Relaxed structures from a DFT study of Ge on Al's site next to a vacancy of Al in Al2O3 (R-3c)

They can include metastable forms, forms that only their symmetry keeps from distorting, and reference structures, such as a clean host or a free molecule. Many lattices were held, and may come from another functional. Learned potentials proposed many of the starting structures, and made any amorphous part.

A supercell with the defect (74 Al, 1 Ge and 114 O atoms, net moment 2 μB), relaxed in HSE06:
189
Lattice="4.7596 10.9917 -4.3321 7.1393 -9.6178 -4.3321 -11.8989 -1.374 -4.3321" pbc="T T T"
Al -0.005 0.004 -11.069
Al 0.002 -2.743 -10.578
Al -2.403 1.354 -10.583
Al 2.373 1.387 -10.593
O 4.022 -1.259 -9.758
O 6.216 -0.032 -9.794
O 1.621 2.877 -9.787
O -3.109 -5.383 -9.738
O -0.918 -4.121 -9.744
O -3.103 -2.865 -9.745
O 1.655 -2.857 -9.744
O -0.718 -1.264 -9.74
O -3.264 -0.025 -9.738
O 1.459 0.009 -9.749
O -0.732 1.26 -9.75
O 4.025 1.279 -9.749
O -3.099 2.865 -9.747
O -0.923 4.128 -9.75
O -3.112 5.385 -9.747
Al -4.759 -5.492 -8.905
Al 0.007 -5.495 -8.907
Al -2.376 -1.375 -8.904
Al 2.373 -1.368 -8.908
Al 7.143 -1.368 -8.906
Al -4.779 2.713 -8.944
Al -0.012 2.749 -8.916
Al -2.378 6.863 -8.905
Ge 4.761 2.748 -8.71
Al -4.766 -8.243 -8.418
Al -2.377 -4.119 -8.418
Al 2.385 -4.118 -8.424
Al -4.74 0.029 -8.441
Al 0 0.006 -8.422
Al 4.762 -0.044 -8.447
Al 9.495 0.002 -8.405
Al -2.394 4.114 -8.424
Al 2.34 4.149 -8.448
Al -4.759 8.243 -8.416
O 5.501 1.405 -7.693
O 3.22 2.776 -7.678
O 5.544 4.08 -7.7
O -3.838 -9.618 -7.588
O -6.41 -8.359 -7.583
O -1.652 -8.353 -7.591
O -4.031 -6.753 -7.592
O 0.731 -6.756 -7.591
O -6.213 -5.5 -7.58
O -1.452 -5.498 -7.579
O 3.31 -5.495 -7.59
O -4.027 -4.231 -7.578
O 0.732 -4.229 -7.589
O 5.488 -4.237 -7.579
O -6.409 -2.657 -7.567
O -1.646 -2.636 -7.577
O 3.115 -2.632 -7.581
O 7.87 -2.636 -7.582
O -3.836 -1.37 -7.576
O 0.928 -1.366 -7.578
O 5.679 -1.395 -7.594
O 10.442 -1.375 -7.58
O -6.421 -0.13 -7.586
O -1.639 -0.113 -7.566
O 3.109 -0.106 -7.589
O 7.847 -0.101 -7.578
O 0.73 1.494 -7.586
O 10.252 1.481 -7.586
O -6.228 2.747 -7.588
O -1.457 2.747 -7.579
O 8.064 2.751 -7.586
O -4.04 4.011 -7.583
O 0.712 4.02 -7.588
O -6.406 5.62 -7.573
O -1.659 5.604 -7.582
O 3.113 5.608 -7.589
O -3.84 6.869 -7.578
O 0.924 6.865 -7.582
O -6.41 8.134 -7.577
O -1.654 8.124 -7.591
O -4.028 9.734 -7.58
O -4.014 1.49 -7.542
Al -2.384 -6.874 -6.756
Al 2.379 -6.862 -6.755
Al -7.128 1.367 -6.752
Al 2.413 1.44 -6.797
Al 4.805 5.436 -6.795
Al -2.371 9.617 -6.756
Al -7.134 -6.878 -6.733
Al 4.769 -2.751 -6.734
Al -4.75 -2.744 -6.736
Al 0.008 -2.744 -6.74
Al 9.513 -2.741 -6.729
Al -2.373 1.373 -6.732
Al 7.015 1.455 -6.709
Al -4.75 5.493 -6.734
Al -0.012 5.496 -6.74
Al 2.375 -9.628 -6.259
Al -4.761 -5.493 -6.261
Al 0.015 -5.495 -6.262
Al 4.76 -5.498 -6.26
Al -2.376 -1.369 -6.259
Al 2.397 -1.369 -6.269
Al 7.147 -1.351 -6.268
Al -4.746 2.744 -6.27
Al 0.001 2.747 -6.265
Al -2.382 6.871 -6.262
Al 2.376 6.858 -6.269
Al 7.138 6.862 -6.259
Al -7.145 -1.376 -6.239
Al -9.514 2.761 -6.236
O 1.682 -5.586 -5.46
O 4.028 -9.736 -5.417
O 1.642 -8.139 -5.417
O 6.411 -8.135 -5.412
O -0.911 -6.874 -5.416
O 3.842 -6.878 -5.423
O -3.101 -5.599 -5.424
O 6.41 -5.609 -5.415
O -5.484 -4.011 -5.413
O -0.718 -4.009 -5.417
O 4.038 -4.012 -5.416
O -8.066 -2.754 -5.404
O -3.296 -2.746 -5.413
O 1.465 -2.738 -5.419
O 6.223 -2.746 -5.416
O -10.252 -1.489 -5.409
O -5.489 -1.488 -5.414
O -0.719 -1.482 -5.412
O 4.038 -1.495 -5.406
O -7.874 0.115 -5.419
O -3.099 0.11 -5.402
O 1.692 0.123 -5.414
O 6.403 0.096 -5.415
O 3.731 1.194 -5.391
O -10.437 1.374 -5.424
O -5.682 1.372 -5.421
O -0.909 1.373 -5.409
O -7.865 2.634 -5.418
O -3.1 2.637 -5.405
O 1.661 2.638 -5.421
O 6.509 2.602 -5.363
O -5.484 4.232 -5.42
O -0.727 4.231 -5.412
O 3.934 4.421 -5.391
O -3.299 5.498 -5.414
O 1.446 5.495 -5.411
O 6.207 5.487 -5.427
O 4.017 6.721 -5.413
O -0.732 6.756 -5.418
O 1.655 8.348 -5.416
O 6.401 8.349 -5.413
O 3.836 9.607 -5.415
Al 4.759 -8.255 -4.563
Al -2.369 -4.114 -4.576
Al 2.382 -4.115 -4.58
Al -9.522 0 -4.572
Al -4.756 0 -4.576
Al -0.007 -0.001 -4.561
Al -2.378 4.12 -4.573
Al 4.756 8.251 -4.56
Al 4.819 -0.057 -4.526
Al 2.304 4.115 -4.532
Al 2.424 -6.852 -4.112
Al -4.758 -2.751 -4.091
Al 4.76 -2.767 -4.088
Al 0.007 -2.748 -4.091
Al -7.137 1.375 -4.098
Al -2.381 1.373 -4.086
Al -0.015 5.511 -4.091
Al 2.353 1.365 -4.043
Al 4.782 5.519 -4.041
O 3.123 -5.373 -3.257
O 0.929 -4.12 -3.256
O -4.027 -1.264 -3.254
O 0.732 -1.258 -3.25
O -6.217 0 -3.26
O 3.12 2.862 -3.284
O -1.645 -2.862 -3.248
O 3.109 -2.86 -3.247
O -1.456 -0.002 -3.242
O 3.298 -0.01 -3.219
O -4.035 1.262 -3.245
O 0.72 1.263 -3.24
O -1.649 2.857 -3.244
O 0.912 4.123 -3.241
O 3.103 5.386 -3.222
Al -2.382 -1.379 -2.4
Al 2.378 -1.385 -2.397
Al -0.01 2.749 -2.392
Al -0.006 -0.007 -1.913

A supercell with the defect (74 Al, 1 Ge and 114 O atoms), relaxed in HSE06:
189
Lattice="4.7596 10.9917 -4.3321 7.1393 -9.6178 -4.3321 -11.8989 -1.374 -4.3321" pbc="T T T"
Al 0.02 0.019 -11.12
Al 0.021 -2.829 -10.636
Al -2.337 1.438 -10.632
Al 2.378 1.391 -10.602
O -3.106 -5.43 -9.757
O -3.129 -2.964 -9.8
O 1.656 -2.872 -9.754
O -0.515 -1.26 -9.77
O -3.42 0.183 -9.772
O -3.102 2.871 -9.753
O -0.919 4.122 -9.751
O -0.904 -4.123 -9.747
O 4.017 -1.264 -9.746
O 1.426 -0.028 -9.748
O 6.21 -0.002 -9.741
O -0.736 1.256 -9.742
O 4.016 1.258 -9.748
O 1.647 2.856 -9.748
O -3.108 5.387 -9.748
Al -4.731 -5.481 -8.913
Al -0.023 -5.492 -8.893
Al 2.365 -1.387 -8.893
Al 7.133 -1.385 -8.89
Al -4.747 2.743 -8.891
Al 0.002 2.748 -8.9
Al 4.751 2.749 -8.915
Al -2.38 6.869 -8.901
Al -2.388 -3.971 -8.455
Al -4.757 -8.226 -8.439
Al 2.38 -4.131 -8.423
Al -4.731 -0.071 -8.366
Al -0.072 0.006 -8.365
Al 4.748 -0.013 -8.428
Al 9.519 -0.013 -8.41
Al -2.372 4.128 -8.427
Al 2.377 4.125 -8.43
Al -4.753 8.239 -8.433
O -3.837 -9.606 -7.589
O -1.655 -8.351 -7.585
O -6.408 -8.344 -7.59
O -4.03 -6.759 -7.579
O 0.727 -6.762 -7.579
O -6.215 -5.492 -7.581
O -1.456 -5.47 -7.586
O 3.303 -5.499 -7.583
O -4.035 -4.231 -7.577
O 0.749 -4.242 -7.568
O 5.484 -4.233 -7.584
O -6.43 -2.642 -7.574
O 3.106 -2.636 -7.581
O 7.853 -2.647 -7.619
O 0.918 -1.37 -7.572
O 5.679 -1.366 -7.58
O 10.462 -1.375 -7.577
O -6.415 -0.118 -7.575
O 3.099 -0.108 -7.584
O 7.872 -0.103 -7.575
O -4.033 1.48 -7.573
O 0.723 1.49 -7.577
O 5.47 1.485 -7.59
O -6.215 2.74 -7.583
O 3.299 2.749 -7.584
O -1.455 2.766 -7.575
O 8.061 2.754 -7.609
O -4.023 4.002 -7.58
O 0.729 4.013 -7.583
O 5.488 4.004 -7.579
O -6.391 5.594 -7.594
O -1.651 5.609 -7.585
O 3.108 5.604 -7.575
O -3.837 6.865 -7.583
O 0.924 6.875 -7.584
O -6.401 8.129 -7.609
O -1.66 8.129 -7.571
O -4.041 9.732 -7.579
O -1.587 -2.686 -7.471
O -3.925 -1.388 -7.463
O -1.633 -0.026 -7.485
O 10.239 1.476 -7.545
Al -2.372 -6.843 -6.76
Al 7.105 1.365 -6.791
Al 2.377 -6.869 -6.744
Al -7.138 -6.846 -6.743
Al -4.798 -2.777 -6.718
Al 0.038 -2.77 -6.715
Al 4.769 -2.739 -6.74
Al 9.483 -2.75 -6.72
Al -7.141 1.368 -6.738
Al -2.384 1.421 -6.714
Al 2.374 1.377 -6.74
Al -4.741 5.482 -6.737
Al 0 5.5 -6.742
Al 4.76 5.493 -6.737
Al -2.387 9.617 -6.737
Ge -2.38 -1.375 -6.452
Al 2.373 -9.622 -6.254
Al -4.749 -5.499 -6.266
Al -0.005 -5.494 -6.258
Al 4.761 -5.488 -6.257
Al -7.146 -1.376 -6.252
Al 2.383 -1.366 -6.254
Al -9.515 2.745 -6.258
Al 4.751 2.746 -6.268
Al -2.382 6.871 -6.256
Al 2.378 6.869 -6.253
Al 7.138 6.865 -6.258
Al 7.179 -1.376 -6.216
Al -4.773 2.741 -6.249
Al 0.004 2.757 -6.249
O 4.029 -9.732 -5.411
O 1.646 -8.134 -5.416
O 6.405 -8.136 -5.407
O -0.925 -6.871 -5.418
O 3.835 -6.865 -5.424
O -3.103 -5.605 -5.414
O 1.651 -5.61 -5.411
O 6.412 -5.605 -5.415
O -5.485 -4.016 -5.406
O -0.7 -4.025 -5.368
O 4.025 -4.009 -5.417
O -8.067 -2.752 -5.412
O 6.204 -2.752 -5.416
O -3.291 -2.743 -5.413
O 1.459 -2.739 -5.405
O -10.248 -1.486 -5.419
O -5.522 -1.502 -5.369
O -0.739 -1.471 -5.413
O 4.029 -1.48 -5.417
O -7.871 0.109 -5.413
O -3.109 0.099 -5.414
O 1.647 0.117 -5.413
O 6.422 0.116 -5.404
O -10.445 1.365 -5.422
O -5.681 1.362 -5.411
O -0.92 1.408 -5.375
O 3.844 1.375 -5.417
O -7.862 2.627 -5.417
O -3.117 2.634 -5.406
O 1.657 2.637 -5.417
O 6.449 2.628 -5.418
O -5.492 4.227 -5.414
O -0.733 4.238 -5.416
O 4.038 4.225 -5.414
O -3.301 5.491 -5.417
O 1.457 5.491 -5.425
O 6.222 5.485 -5.413
O -0.735 6.758 -5.425
O 4.034 6.754 -5.416
O 1.652 8.356 -5.407
O 6.411 8.352 -5.425
O 3.835 9.624 -5.411
Al 4.745 -8.24 -4.595
Al -2.368 -4.121 -4.571
Al 2.381 -4.121 -4.571
Al -9.518 0.001 -4.583
Al -4.766 -0.014 -4.567
Al -0.007 0.012 -4.569
Al 4.764 0 -4.571
Al -2.379 4.123 -4.567
Al 2.379 4.125 -4.57
Al 4.762 8.247 -4.591
Al 2.375 -6.862 -4.1
Al -0.004 -2.756 -4.074
Al 4.761 -2.752 -4.099
Al -4.767 -2.743 -4.075
Al -7.139 1.375 -4.091
Al -2.374 1.376 -4.074
Al 2.379 1.375 -4.09
Al -0.003 5.492 -4.099
Al 4.759 5.487 -4.092
O 3.111 -5.384 -3.251
O 3.108 -2.862 -3.252
O 0.723 -1.263 -3.251
O 0.921 4.113 -3.263
O 3.11 5.384 -3.254
O 0.929 -4.125 -3.238
O -1.65 -2.859 -3.237
O -4.034 -1.263 -3.238
O -6.223 0.001 -3.239
O -1.46 0.002 -3.239
O 3.296 0.001 -3.249
O -4.031 1.257 -3.25
O 0.729 1.261 -3.243
O -1.654 2.864 -3.239
O 3.11 2.856 -3.249
Al -2.383 -1.374 -2.4
Al 2.378 -1.377 -2.414
Al 0.002 2.753 -2.412
Al -0.001 0.002 -1.926
